Relaxed structures: Pnma TiSi(210) on Fm-3m Cu(100)

1 cell of TiSi(210) on 8 of Cu(100), with [001] along [011]; the film is strained by +3.6% and +1.2% in the plane and −0.6% along its normal. The learned potential PET-MAD placed the film on the substrate, for up to three pairs of terminations. DFT then relaxed up to 6 Å on each side of the interface, with the rest of the substrate held and the rest of the film rigid, and the same atoms of each slab alone.

The interface (56 Cu, 20 Si and 20 Ti atoms), relaxed in r2SCAN+rVV10:
96
Lattice="5.0479 0 0 0 10.0957 0 0 0 35.84" pbc="T T F"
Cu 0 2.523 6.565
Cu 2.524 2.523 6.565
Cu 0 5.047 6.565
Cu 2.524 5.047 6.565
Cu 0 7.571 6.565
Cu 2.524 7.571 6.565
Cu 0 10.095 6.565
Cu 2.524 10.095 6.565
Cu 1.261 1.261 8.283
Cu 3.785 1.261 8.283
Cu 1.261 3.784 8.283
Cu 3.785 3.784 8.283
Cu 1.261 6.308 8.283
Cu 3.785 6.308 8.283
Cu 1.261 8.832 8.283
Cu 3.785 8.832 8.283
Cu 0.001 0.001 10.061
Cu 2.525 0.001 10.061
Cu 0.001 2.525 10.061
Cu 2.525 2.525 10.061
Cu 0.001 5.049 10.061
Cu 2.525 5.049 10.061
Cu 0.001 7.573 10.061
Cu 2.525 7.573 10.061
Cu 1.262 1.262 11.815
Cu 3.786 1.262 11.815
Cu 1.262 3.786 11.815
Cu 3.786 3.786 11.815
Cu 1.262 6.31 11.815
Cu 3.786 6.31 11.815
Cu 1.262 8.834 11.815
Cu 3.786 8.834 11.815
Cu 2.497 0.001 13.572
Cu 5.031 0.002 13.587
Cu 0.044 2.521 13.587
Cu 2.558 2.522 13.577
Cu 0.025 5.048 13.572
Cu 2.539 5.05 13.586
Cu 2.479 7.569 13.586
Cu 5.012 7.57 13.577
Cu 3.809 1.27 15.343
Cu 3.9 3.788 15.348
Cu 3.759 6.317 15.343
Cu 3.668 8.837 15.347
Cu 1.307 1.254 15.39
Cu 1.378 3.777 15.363
Cu 1.216 6.303 15.387
Cu 1.144 8.825 15.365
Cu 0.085 4.98 17.146
Cu 4.883 0.082 17.174
Cu 0.249 2.482 17.227
Cu 2.813 2.552 17.162
Cu 2.691 5.127 17.178
Cu 2.26 7.523 17.234
Cu 4.744 7.603 17.162
Cu 2.44 10.022 17.154
Si 1.619 3.862 18.799
Si 0.885 8.909 18.801
Ti 1.848 1.298 19.213
Ti 0.649 6.345 19.214
Si 4.349 0.735 19.484
Ti 4.262 3.385 19.543
Si 3.196 5.782 19.49
Ti 3.288 8.432 19.546
Si 0.627 1.707 21.316
Si 1.871 6.755 21.317
Ti 1.834 4.092 21.384
Ti 0.663 9.139 21.385
Ti 3.117 1.109 21.884
Ti 4.429 6.157 21.884
Si 4.279 3.514 22.063
Si 3.267 8.562 22.064
Si 0.712 4.506 23.681
Si 1.786 9.554 23.682
Ti 0.634 1.854 23.835
Ti 1.862 6.9 23.834
Ti 3.156 3.898 24.314
Ti 4.39 8.947 24.314
Si 3.24 1.25 24.46
Si 4.307 6.298 24.459
Si 1.763 2.208 26.073
Si 0.734 7.256 26.075
Ti 0.605 4.613 26.255
Ti 1.889 9.661 26.254
Ti 4.378 1.601 26.744
Ti 3.167 6.648 26.743
Si 3.178 4.001 26.839
Si 4.368 9.049 26.84
Ti 1.853 2.283 28.565
Ti 0.646 7.33 28.566
Si 1.84 4.953 28.697
Si 0.658 10.002 28.7
Ti 4.415 4.311 28.964
Ti 3.13 9.36 28.965
Si 4.29 1.726 29.377
Si 3.257 6.777 29.374

The strained slab of Pnma TiSi(210) alone (20 Si and 20 Ti atoms), relaxed in r2SCAN+rVV10:
40
Lattice="5.0479 0 0 0 10.0957 0 0 0 24" pbc="T T F"
Si 1.742 3.94 6.714
Si 0.749 8.988 6.714
Ti 1.896 1.35 7.09
Ti 0.596 6.399 7.09
Si 4.358 0.715 7.349
Si 3.182 5.763 7.349
Ti 4.365 3.378 7.5
Ti 3.175 8.426 7.5
Si 0.643 1.688 9.214
Si 1.848 6.735 9.213
Ti 1.858 4.077 9.342
Ti 0.634 9.125 9.342
Ti 3.121 1.082 9.8
Ti 4.418 6.129 9.799
Si 4.293 3.481 10.001
Si 3.247 8.528 10.001
Si 0.711 4.464 11.615
Si 1.78 9.512 11.615
Ti 0.631 1.805 11.757
Ti 1.859 6.851 11.757
Ti 3.153 3.849 12.236
Ti 4.387 8.898 12.237
Si 3.237 1.202 12.382
Si 4.304 6.249 12.382
Si 1.76 2.16 13.996
Si 0.731 7.207 13.997
Ti 0.602 4.564 14.177
Ti 1.885 9.612 14.177
Ti 4.375 1.553 14.666
Ti 3.163 6.6 14.665
Si 3.175 3.953 14.761
Si 4.365 9.001 14.762
Ti 1.85 2.234 16.487
Ti 0.643 7.282 16.488
Si 1.837 4.904 16.619
Si 0.655 9.953 16.623
Ti 4.412 4.263 16.887
Ti 3.127 9.312 16.888
Si 4.287 1.678 17.299
Si 3.254 6.729 17.297
